Relaxed structures from a DFT study of Hf(NEtMe)4 adsorbed on a free sheet of graphene

They can include metastable forms and reference structures, such as a clean host or a free molecule. Learned potentials proposed many of the starting structures, and made any amorphous part.

A slab (C62H32HfN4), relaxed in r2SCAN+rVV10 with the first atom held:
99
Lattice="12.2736 0 0 -6.1368 10.6293 0 0 0 24" pbc="T T F"
C 0 0 5.001
C 2.455 0 4.993
C 4.91 0 4.998
C 7.364 0 5.009
C 9.819 0 5.01
C 0 1.417 4.998
C 2.455 1.417 4.985
C 4.91 1.417 4.993
C 7.364 1.417 5.004
C 9.819 1.417 5.006
C -1.227 2.126 5.002
C 1.228 2.126 4.987
C 3.682 2.126 4.985
C 6.137 2.126 4.997
C 8.591 2.126 5
C -1.228 3.543 4.997
C 1.228 3.543 4.986
C 3.682 3.543 4.98
C 6.137 3.543 4.988
C 8.591 3.543 4.986
C -2.455 4.251 4.991
C 0 4.252 4.995
C 2.455 4.252 4.976
C 4.91 4.252 4.981
C 7.364 4.251 4.981
C -2.455 5.669 4.993
C 0 5.669 4.998
C 2.455 5.669 4.976
C 4.91 5.669 4.977
C 7.364 5.668 4.981
C -3.683 6.377 4.99
C -1.228 6.377 5.001
C 1.227 6.377 4.993
C 3.682 6.377 4.976
C 6.137 6.377 4.983
C -3.682 7.794 4.997
C -1.227 7.794 5.005
C 1.227 7.795 5.003
C 3.682 7.794 4.993
C 6.137 7.794 4.993
C -4.91 8.503 4.998
C -2.455 8.503 5.002
C 0 8.503 5.008
C 2.455 8.503 5.004
C 4.909 8.503 5
C -4.909 9.92 4.999
C -2.455 9.92 4.996
C 0 9.92 5.006
C 2.455 9.92 5.01
C 4.91 9.92 5.006
H 3.807 0.695 7.47
H 8.517 4.969 7.51
H 3.753 5.055 7.461
H 6.297 0.876 7.71
H 2.426 2.784 7.669
H 7.086 6.786 7.664
H 7.927 3.363 7.881
H 2.085 5.24 8.013
H 3.215 6.612 8.077
H 1.53 1.344 8.167
C 3.126 5.526 8.232
C 8.044 4.37 8.301
C 3.664 1.191 8.442
C 2.375 1.989 8.417
N 6.732 4.921 8.607
C 6.748 6.375 8.628
C 6.045 1.224 8.723
N 4.82 2.003 8.756
H 5.745 6.767 8.819
H 6.9 1.814 9.084
H 3.578 0.373 9.179
H 9.965 3.914 9.212
H 5.98 0.338 9.373
H 2.18 2.455 9.386
H 7.412 6.788 9.403
Hf 5.171 3.882 9.47
C 8.986 4.303 9.503
N 3.546 5.089 9.547
H 9.136 5.292 9.942
H 2.49 7.653 9.987
H 8.571 3.653 10.278
H 1.668 5.318 10.447
C 2.723 5.582 10.632
C 2.828 7.089 10.858
H 3.863 7.37 11.065
N 5.667 3.58 11.413
H 5.337 1.535 11.517
H 3.023 5.06 11.545
H 6.38 5.554 11.488
H 2.212 7.393 11.707
C 6.253 4.687 12.145
C 5.554 2.363 12.198
H 7.248 4.431 12.54
H 6.522 2.138 12.675
H 3.492 2.592 12.81
H 5.633 5.014 12.991
C 4.468 2.415 13.269
H 4.423 1.472 13.819
H 4.652 3.211 13.993

A slab (C62H32HfN4), relaxed in r2SCAN+rVV10 with the first atom held:
99
Lattice="12.2736 0 0 -6.1368 10.6293 0 0 0 24" pbc="T T F"
C 0 0 5.001
C 2.455 0 5.005
C 4.909 0.001 5.002
C 7.364 0.001 4.986
C 9.819 0.001 4.991
C 0 1.417 4.991
C 2.455 1.418 4.993
C 4.91 1.418 4.997
C 7.364 1.418 4.97
C 9.819 1.418 4.974
C -1.227 2.126 4.981
C 1.227 2.126 4.993
C 3.682 2.127 4.996
C 6.137 2.126 4.989
C 8.591 2.126 4.964
C -1.227 3.543 4.986
C 1.228 3.543 4.995
C 3.682 3.543 5.005
C 6.137 3.543 5.003
C 8.592 3.543 4.983
C -2.455 4.252 4.992
C 0 4.252 4.992
C 2.455 4.252 5.004
C 4.91 4.252 5.014
C 7.364 4.252 5.003
C -2.454 5.669 5.008
C 0 5.669 4.994
C 2.455 5.67 5.007
C 4.91 5.669 5.024
C 7.365 5.669 5.022
C -3.682 6.378 5.022
C -1.227 6.378 5.005
C 1.228 6.378 4.999
C 3.682 6.378 5.019
C 6.137 6.378 5.03
C -3.682 7.795 5.027
C -1.227 7.795 5.014
C 1.227 7.796 5.003
C 3.682 7.796 5.018
C 6.137 7.795 5.03
C -4.909 8.504 5.027
C -2.454 8.504 5.021
C 0 8.504 5.009
C 2.454 8.504 5.007
C 4.909 8.504 5.022
C -4.909 9.921 5.013
C -2.455 9.921 5.012
C 0 9.921 5.002
C 2.454 9.921 4.996
C 4.909 9.921 5.006
H 0.208 6.861 7.445
H 8.445 0.877 7.489
H 2.983 1.265 7.634
H 7.739 2.479 7.642
H 2.503 7.303 7.595
H 10.21 2.586 7.797
H 3.366 9.613 7.921
H -1.254 10.307 7.883
C 8.276 1.692 8.198
C 0.063 7.301 8.44
H -2.766 9.577 8.394
H -0.948 7.71 8.486
C 3.445 1.099 8.609
C 2.396 7.793 8.576
C 9.627 2.239 8.654
N 1.053 8.328 8.713
H 4.462 8.437 8.655
C 3.461 8.867 8.715
C -2.029 10.354 8.667
H 4.184 1.884 8.78
H 10.198 1.463 9.168
H 0.122 6.469 9.162
N 7.435 1.196 9.266
H 9.51 3.084 9.336
H 2.574 6.999 9.324
H 2.664 1.193 9.365
H 6.35 3.006 9.494
H 3.389 9.38 9.682
Hf 0.612 9.99 9.847
N -1.415 10.027 9.945
C 6.889 2.258 10.095
H 7.656 2.788 10.676
H 6.17 1.851 10.819
H -3.099 9.043 10.75
C -2.357 9.812 11.018
H 3.222 0.089 11.291
H 0.661 7.664 11.538
N 1.274 9.664 11.736
H -1.831 9.472 11.912
H 8.388 0.836 12.062
C 1.107 8.33 12.286
H 2.071 7.892 12.583
C 1.96 10.578 12.633
H 2.898 10.115 12.984
H 0.449 8.31 13.165
H 6.346 0.865 13.514
C 7.268 0.38 13.84
H 7.828 1.084 14.458
H 0.863 10.159 14.469

A slab (C62H32HfN4), relaxed in r2SCAN+rVV10 with the first atom held:
99
Lattice="12.2736 0 0 -6.1368 10.6293 0 0 0 24" pbc="T T F"
C 0 0 5.001
C 2.454 0 5.03
C 4.909 0 5.043
C 7.364 0 5.032
C 9.819 0 5.014
C 0 1.417 4.994
C 2.454 1.417 5.023
C 4.909 1.417 5.031
C 7.364 1.417 5.019
C 9.819 1.417 5.006
C -1.228 2.125 4.995
C 1.227 2.125 5.009
C 3.682 2.126 5.026
C 6.136 2.125 5.018
C 8.591 2.126 5.013
C -1.228 3.542 5.013
C 1.227 3.542 5.016
C 3.682 3.543 5.021
C 6.136 3.543 5.011
C 8.591 3.543 5.016
C -2.455 4.251 5.026
C 0 4.251 5.021
C 2.454 4.251 5.019
C 4.909 4.251 5.018
C 7.364 4.251 5.012
C -2.455 5.668 5.04
C 0 5.668 5.037
C 2.455 5.669 5.026
C 4.909 5.669 5.023
C 7.364 5.669 5.02
C -3.683 6.377 5.035
C -1.228 6.377 5.047
C 1.227 6.377 5.037
C 3.682 6.377 5.029
C 6.136 6.377 5.024
C -3.682 7.794 5.041
C 1.227 7.794 5.046
C 3.682 7.795 5.032
C 6.137 7.794 5.026
C -4.91 8.503 5.03
C -2.455 8.503 5.05
C 2.454 8.503 5.038
C 4.909 8.503 5.024
C -4.91 9.92 5.021
C -2.455 9.92 5.044
C 0 9.92 5.046
C 2.455 9.92 5.031
C 4.909 9.92 5.01
C -1.228 7.794 5.054
C 0 8.503 5.052
H 7.242 2.845 7.458
H 11.217 0.572 7.613
H 1.568 5.032 7.585
H -0.629 2.283 7.716
H 7.915 5.091 7.706
H -0.84 4.429 7.857
H 8.772 0.934 7.993
H 7.067 0.503 8.215
C -0.566 1.329 8.248
H 0.501 1.067 8.301
H -0.561 6.104 8.275
C 7.481 2.596 8.502
C 7.877 1.135 8.587
C 1.153 4.82 8.573
C -0.352 5.072 8.605
H 1.368 3.778 8.823
C 8.071 4.886 8.776
N 8.492 3.511 8.998
H 6.54 2.75 9.06
H 8.823 5.588 9.145
H 7.121 5.106 9.288
H 1.673 5.454 9.293
N 11.068 1.423 9.541
H 8.087 0.836 9.619
H -5.607 9.796 9.591
H 4.202 10.082 9.581
N -0.968 4.837 9.901
Hf 10.159 3.163 10.131
C 10.949 0.134 10.202
H -0.979 6.871 10.465
C 6.143 10.077 10.506
C -0.692 5.884 10.86
H 0.662 0.105 11.081
H 10.394 0.276 11.137
H 0.37 5.945 11.141
H 5.977 9.165 11.083
H 7.418 3.239 11.523
H -1.263 5.719 11.776
N 9.439 2.994 12.033
H -0.296 1.937 12.114
C 8.037 3.054 12.401
H -0.18 3.672 12.437
C -0.517 2.717 12.847
H 7.7 2.115 12.864
H 7.846 3.858 13.128
C 10.276 2.751 13.192
H 9.992 1.797 13.669
H 0.082 2.511 13.735
H 10.097 3.53 13.952

The free adsorbate (C12H32HfN4), relaxed in r2SCAN+rVV10:
49
C12H32HfN4
Hf 0.079 -0.1 -0.212
C -2.383 2.867 1.153
C -2.528 1.44 0.629
N -1.562 1.085 -0.397
C -1.825 1.72 -1.676
H -1.39 3.011 1.585
H -2.52 3.605 0.362
H -3.126 3.072 1.928
H -3.549 1.297 0.241
H -2.41 0.746 1.466
H -1.086 1.403 -2.418
H -2.819 1.449 -2.063
H -1.777 2.816 -1.628
C -0.83 -1.323 3.68
C 0.232 -1.466 2.593
N 0.429 -0.272 1.789
C 1.052 0.814 2.521
H -1.795 -1.063 3.239
H -0.567 -0.549 4.402
H -0.945 -2.26 4.229
H 1.186 -1.763 3.061
H -0.057 -2.285 1.926
H 0.413 1.212 3.32
H 1.278 1.648 1.849
H 2.002 0.501 2.98
C -2.42 -1.937 -1.974
C -1.176 -2.745 -1.662
N -0.17 -1.964 -0.978
C 1.038 -2.728 -0.721
H -2.183 -1.097 -2.63
H -2.862 -1.531 -1.062
H -3.165 -2.558 -2.473
H -1.447 -3.622 -1.051
H -0.758 -3.152 -2.598
H 1.777 -2.124 -0.173
H 1.525 -3.064 -1.648
H 0.842 -3.617 -0.104
C 4.009 0.22 -1.442
C 2.606 0.294 -2.042
N 1.61 0.873 -1.16
C 1.784 2.299 -0.958
H 4.704 -0.253 -2.139
H 3.996 -0.362 -0.518
H 4.398 1.212 -1.209
H 2.283 -0.715 -2.317
H 2.648 0.869 -2.982
H 1.844 2.833 -1.919
H 2.688 2.552 -0.386
H 0.929 2.713 -0.413
